Relaxed surfaces of PdAu2 (P-3m1)

Miller indices refer to the conventional cell with roughly a = 2.9 Å, c = 7.0 Å. A slab's termination, or an adsorbate's site, needn't be the most stable one. Unless it was free, the lattice is the bulk crystal's, which may come from another functional.

A (0001) slab (4 Au and 2 Pd atoms), relaxed in r2SCAN:
6
Lattice="2.8789 0 0 -1.4395 2.4932 0 0 0 25.7757" pbc="T T F"
Au 1.439 0.831 7.117
Pd 0 0 9.414
Au 0 1.662 11.685
Au 1.439 0.831 14.091
Pd 0 0 16.362
Au 0 1.662 18.658

A (01-11) slab (14 Au and 7 Pd atoms), relaxed in r2SCAN:
21
Lattice="2.8789 0 0 -1.4395 7.3842 0 0 0 28.3908" pbc="T T F"
Au 1.439 2.416 7.116
Au 0 4.944 7.093
Pd 0 0.004 7.242
Pd 1.439 0.849 9.533
Au 0 3.252 9.508
Au 1.439 5.791 9.498
Au 0 6.646 11.847
Pd 0 1.685 11.861
Au 1.439 4.102 11.854
Au 0 0.111 14.188
Pd 1.439 2.525 14.195
Au 0 4.94 14.203
Au 1.439 0.949 16.537
Pd 0 3.366 16.53
Au 1.439 5.789 16.544
Au 0 1.799 18.883
Pd 1.439 4.202 18.858
Au 0 6.644 18.893
Pd 0 5.047 21.148
Au 0 0.107 21.298
Au 1.439 2.635 21.275

A (01-12) slab (16 Au and 8 Pd atoms), relaxed in r2SCAN:
24
Lattice="2.8789 0 0 0 8.5543 0 0 0 29.7597" pbc="T T F"
Au 1.439 2.196 7.22
Pd 0 8.512 7.915
Au 1.439 6.209 8.375
Au 0 3.84 9.031
Pd 1.439 1.518 9.892
Au 0 7.679 10.513
Au 1.439 5.219 11.147
Pd 0 2.936 11.856
Au 1.439 0.594 12.518
Au 0 6.673 13.201
Pd 1.439 4.365 13.867
Au 0 2.042 14.535
Au 1.439 8.132 15.225
Pd 0 5.809 15.893
Au 1.439 3.5 16.559
Au 0 1.025 17.242
Pd 1.439 7.238 17.904
Au 0 4.955 18.613
Au 1.439 2.495 19.246
Pd 0 0.101 19.868
Au 1.439 6.333 20.728
Au 0 3.965 21.385
Pd 1.439 1.662 21.844
Au 0 7.977 22.54

A (01-14) slab (20 Au and 10 Pd atoms), relaxed in r2SCAN:
30
Lattice="2.8789 0 0 0 12.1561 0 0 0 29.8887" pbc="T T F"
Au 1.439 1.977 7.359
Au 0 4.064 8.601
Pd 0 0.035 8.691
Au 1.439 10.141 9.843
Au 1.439 6.069 9.918
Pd 1.439 2.095 10.107
Au 0 8.112 11.229
Au 0 0.047 11.427
Pd 0 4.147 11.44
Au 1.439 2.127 12.846
Pd 1.439 6.22 12.774
Au 1.439 10.105 12.801
Au 0 4.207 14.2
Pd 0 8.201 14.213
Au 0 0 14.282
Au 1.439 6.253 15.607
Au 1.439 2.046 15.689
Pd 1.439 10.208 15.676
Au 0 4.126 17.043
Pd 0 0.033 17.115
Au 0 8.304 17.087
Pd 1.439 2.106 18.449
Au 1.439 6.206 18.461
Au 1.439 10.297 18.66
Pd 0 4.158 19.782
Au 0 0.184 19.971
Au 0 8.268 20.045
Pd 1.439 6.218 21.197
Au 1.439 2.19 21.287
Au 0 4.276 22.53
